Relaxed structures: P-3m1 MgI2(0001) on F-43m BeTe(110)

6 cells of MgI2(0001) on 4 of BeTe(110), with [11-20] along [1-10]; the film is strained by +4.6% and −3.9% in the plane and +0.1% along its normal. The learned potential PET-MAD placed the film on the substrate, for up to three pairs of terminations. DFT then relaxed up to 6 Å on each side of the interface, with the rest of the substrate held and the rest of the film rigid, and the same atoms of each slab alone.

The interface (40 Be, 36 I, 18 Mg and 40 Te atoms), relaxed in r2SCAN+rVV10:
134
Lattice="3.9915 0 0 0 22.5794 0 0 0 53.76" pbc="T T F"
Te 0.005 1.301 7.412
Te 0.005 6.946 7.412
Te 0.005 12.59 7.412
Te 0.005 18.235 7.412
Be 2.001 2.413 8.053
Be 2.001 8.058 8.053
Be 2.001 13.702 8.053
Be 2.001 19.347 8.053
Be 0.002 0.013 9.493
Be 0.002 5.658 9.493
Be 0.002 11.303 9.493
Be 0.002 16.947 9.493
Te 1.998 4.237 9.576
Te 1.998 9.882 9.576
Te 1.998 15.526 9.576
Te 1.998 21.171 9.576
Te 0.002 1.399 11.54
Te 0.002 7.044 11.54
Te 0.002 12.689 11.54
Te 0.002 18.334 11.54
Be 1.998 2.812 11.567
Be 1.998 8.457 11.567
Be 1.998 14.102 11.567
Be 1.998 19.747 11.567
Be 0 0 13.537
Te 1.996 4.234 13.537
Be 0 5.645 13.537
Te 1.996 9.879 13.537
Be 0 11.29 13.537
Te 1.996 15.523 13.537
Be 0 16.934 13.537
Te 1.996 21.168 13.537
Te 0 1.411 15.533
Be 1.996 2.822 15.533
Te 0 7.056 15.533
Be 1.996 8.467 15.533
Te 0 12.701 15.533
Be 1.996 14.112 15.533
Te 0 18.346 15.533
Be 1.996 19.757 15.533
Be 0 0 17.528
Te 1.996 4.234 17.528
Be 0 5.645 17.528
Te 1.996 9.879 17.528
Be 0 11.29 17.528
Te 1.996 15.523 17.528
Be 0 16.934 17.528
Te 1.996 21.168 17.528
Te 0 1.411 19.524
Be 1.996 2.822 19.524
Te 0 7.056 19.524
Be 1.996 8.467 19.524
Te 0 12.701 19.524
Be 1.996 14.112 19.524
Te 0 18.346 19.524
Be 1.996 19.757 19.524
Te 1.994 4.218 21.519
Be 3.989 5.632 21.491
Te 1.995 9.876 21.519
Be 3.991 11.291 21.504
Te 1.996 15.508 21.536
Be 0.001 16.929 21.506
Te 1.995 21.154 21.532
Be 3.991 22.572 21.502
Te 3.988 1.415 23.503
Te 3.987 7.069 23.474
Be 1.991 8.476 23.538
Te 0 12.704 23.517
Te 0.002 18.352 23.51
Be 1.991 2.83 23.552
Be 1.997 14.123 23.584
Be 1.997 19.769 23.577
Be 3.982 5.272 25.008
Be 3.987 10.874 25.03
Be 0.004 16.545 25.046
Be 3.991 22.188 25.044
Te 1.986 4.148 25.613
Te 1.991 9.736 25.632
Te 2 15.42 25.671
Te 1.995 21.061 25.666
I 0.085 7.056 29.322
I 2.074 18.347 29.272
I 2.081 10.871 29.407
I 0.074 14.577 29.354
I 0.078 22.152 29.35
I 2.084 3.283 29.457
Mg 0.078 19.607 30.945
Mg 2.081 8.325 30.991
Mg 2.072 15.853 30.986
Mg 2.077 0.784 31.071
Mg 0.087 4.547 31.088
Mg 0.082 12.105 31.08
I 0.077 17.122 32.638
I 2.074 20.832 32.647
I 2.081 5.84 32.707
I 0.085 9.56 32.683
I 2.075 13.372 32.723
I 0.084 2.024 32.753
I 2.082 3.384 36.226
I 0.086 7.147 36.226
I 2.082 10.911 36.226
I 0.086 14.674 36.226
I 2.082 18.437 36.226
I 0.086 22.2 36.226
Mg 2.082 0.861 37.894
Mg 0.086 4.625 37.894
Mg 2.082 8.388 37.894
Mg 0.086 12.151 37.894
Mg 2.082 15.914 37.894
Mg 0.086 19.677 37.894
I 0.088 2.105 39.558
I 2.083 5.868 39.558
I 0.088 9.631 39.558
I 2.083 13.395 39.558
I 0.088 17.158 39.558
I 2.083 20.921 39.558
I 2.075 3.433 43.075
I 0.079 7.196 43.075
I 2.075 10.959 43.075
I 0.079 14.722 43.075
I 2.075 18.485 43.075
I 0.079 22.249 43.075
Mg 2.075 0.915 44.733
Mg 0.08 4.678 44.733
Mg 2.075 8.442 44.733
Mg 0.08 12.205 44.733
Mg 2.075 15.968 44.733
Mg 0.08 19.731 44.733
I 0.082 2.161 46.386
I 2.078 5.925 46.386
I 0.082 9.688 46.386
I 2.078 13.451 46.386
I 0.082 17.214 46.386
I 2.078 20.977 46.386

The strained slab of P-3m1 MgI2(0001) alone (36 I and 18 Mg atoms), relaxed in r2SCAN+rVV10:
54
Lattice="3.9915 0 0 0 22.5794 0 0 0 30.24" pbc="T T F"
I 2.086 3.318 6.628
I 0.089 7.082 6.627
I 2.084 10.842 6.625
I 0.091 14.606 6.627
I 2.085 18.37 6.628
I 0.089 22.134 6.627
Mg 2.084 0.805 8.283
Mg 0.089 4.569 8.284
Mg 2.084 8.331 8.283
Mg 0.087 12.091 8.281
Mg 2.085 15.856 8.282
Mg 0.089 19.621 8.283
I 0.088 2.049 9.943
I 2.085 5.812 9.944
I 0.088 9.575 9.944
I 2.083 13.336 9.941
I 0.09 17.102 9.941
I 2.085 20.865 9.943
I 2.09 3.38 13.455
I 0.094 7.143 13.455
I 2.09 10.907 13.455
I 0.094 14.67 13.455
I 2.09 18.433 13.455
I 0.094 22.196 13.455
Mg 2.09 0.857 15.123
Mg 0.094 4.62 15.123
Mg 2.09 8.384 15.123
Mg 0.094 12.147 15.123
Mg 2.09 15.91 15.123
Mg 0.094 19.673 15.123
I 0.095 2.101 16.787
I 2.091 5.864 16.787
I 0.095 9.627 16.787
I 2.091 13.391 16.787
I 0.095 17.154 16.787
I 2.091 20.917 16.787
I 2.082 3.429 20.304
I 0.087 7.192 20.304
I 2.082 10.955 20.304
I 0.087 14.718 20.304
I 2.082 18.482 20.304
I 0.087 22.245 20.304
Mg 2.083 0.911 21.962
Mg 0.087 4.675 21.962
Mg 2.083 8.438 21.962
Mg 0.087 12.201 21.962
Mg 2.083 15.964 21.962
Mg 0.087 19.727 21.962
I 0.09 2.157 23.615
I 2.086 5.921 23.615
I 0.09 9.684 23.615
I 2.086 13.447 23.615
I 0.09 17.21 23.615
I 2.086 20.974 23.615
